Relaxed structures: InAs0.5P0.5/In0.75Al0.25As on InP(001)

Each layer is strained to the substrate's lattice, and an alloy is one quasirandom cell.

A superlattice of the two layers (Al5As38In43P10), relaxed in r2SCAN:
96
Lattice="8.3226 0 0 0 8.3226 0 0 0 36.4996" pbc="T T T"
In 0.007 8.301 0.725
In 0.044 4.18 0.812
In 4.12 4.166 0.801
In 4.154 8.317 0.751
P 2.088 4.175 2.316
As 6.238 4.175 2.322
As 2.076 8.31 2.315
As 6.246 8.305 2.302
In 2.08 2.127 3.811
In 6.246 2.074 3.857
In 2.115 6.195 3.853
In 6.205 6.245 3.903
As 0.017 2.097 5.402
As 4.147 2.092 5.396
As 0.015 6.226 5.402
P 4.144 6.224 5.384
In 4.16 4.208 6.933
In 0.05 8.322 6.94
In 4.115 8.27 6.882
In -0.001 4.163 6.99
P 2.096 4.175 8.428
P 6.225 4.178 8.428
P 2.101 8.305 8.425
As 6.226 8.307 8.422
In 2.124 2.077 9.867
In 6.197 2.124 9.916
In 2.082 6.242 9.915
In 6.243 6.199 9.964
As 0.015 2.081 11.414
P 4.143 2.092 11.401
P 0.017 6.235 11.407
P 4.146 6.229 11.399
In 4.159 8.321 12.842
In 0.053 4.208 12.93
In 4.112 4.161 12.88
In -0.001 8.27 12.928
P 2.1 4.177 14.422
As 6.228 4.174 14.405
As 2.116 8.304 14.455
As 6.205 8.302 14.456
In 2.099 2.138 15.926
In 6.223 2.1 15.97
In 2.148 6.18 15.98
In 6.172 6.212 16.02
As 0.014 2.09 17.486
As 0.011 6.233 17.474
As 4.146 2.194 17.552
P 4.148 6.128 17.56
In 4.144 8.282 18.94
Al 4.154 4.21 18.962
In 0.017 8.317 19.029
In 0.005 4.169 19.054
As 6.106 4.177 20.445
As 2.216 4.187 20.47
As 6.207 8.315 20.518
As 2.117 8.303 20.562
In 6.163 2.102 22.033
In 2.161 2.107 22.052
In 2.154 6.22 22.122
In 6.177 6.227 22.064
As 8.317 2.093 23.489
As 8.302 6.235 23.557
As 4.169 2.084 23.731
As 4.196 6.243 23.78
Al 4.182 0.022 25.096
In 8.294 0.029 25.082
Al 4.183 4.143 25.092
In 8.293 4.138 25.083
As 2.185 0.004 26.497
As 2.178 4.159 26.475
As 6.127 0.104 26.594
As 6.135 4.059 26.573
Al 6.185 2.096 28.047
In 2.145 6.23 28.048
In 6.184 6.231 28.042
In 2.137 2.094 28.055
As 8.22 2.08 29.417
As 0.001 6.248 29.514
As 4.269 2.178 29.591
As 4.167 6.148 29.694
In 8.295 0.029 31.04
In 8.304 4.137 31.032
In 4.187 0.029 31.098
Al 4.182 4.136 31.082
As 2.168 4.129 32.488
As 6.155 4.152 32.535
As 2.062 0.024 32.593
As 6.261 0.007 32.661
In 2.086 2.107 34.145
In 2.097 6.211 34.085
In 6.239 2.12 34.175
In 6.231 6.201 34.154
As 0.012 2.114 35.723
As 4.151 2.097 35.724
As 0.024 6.204 35.673
As 4.141 6.225 35.702
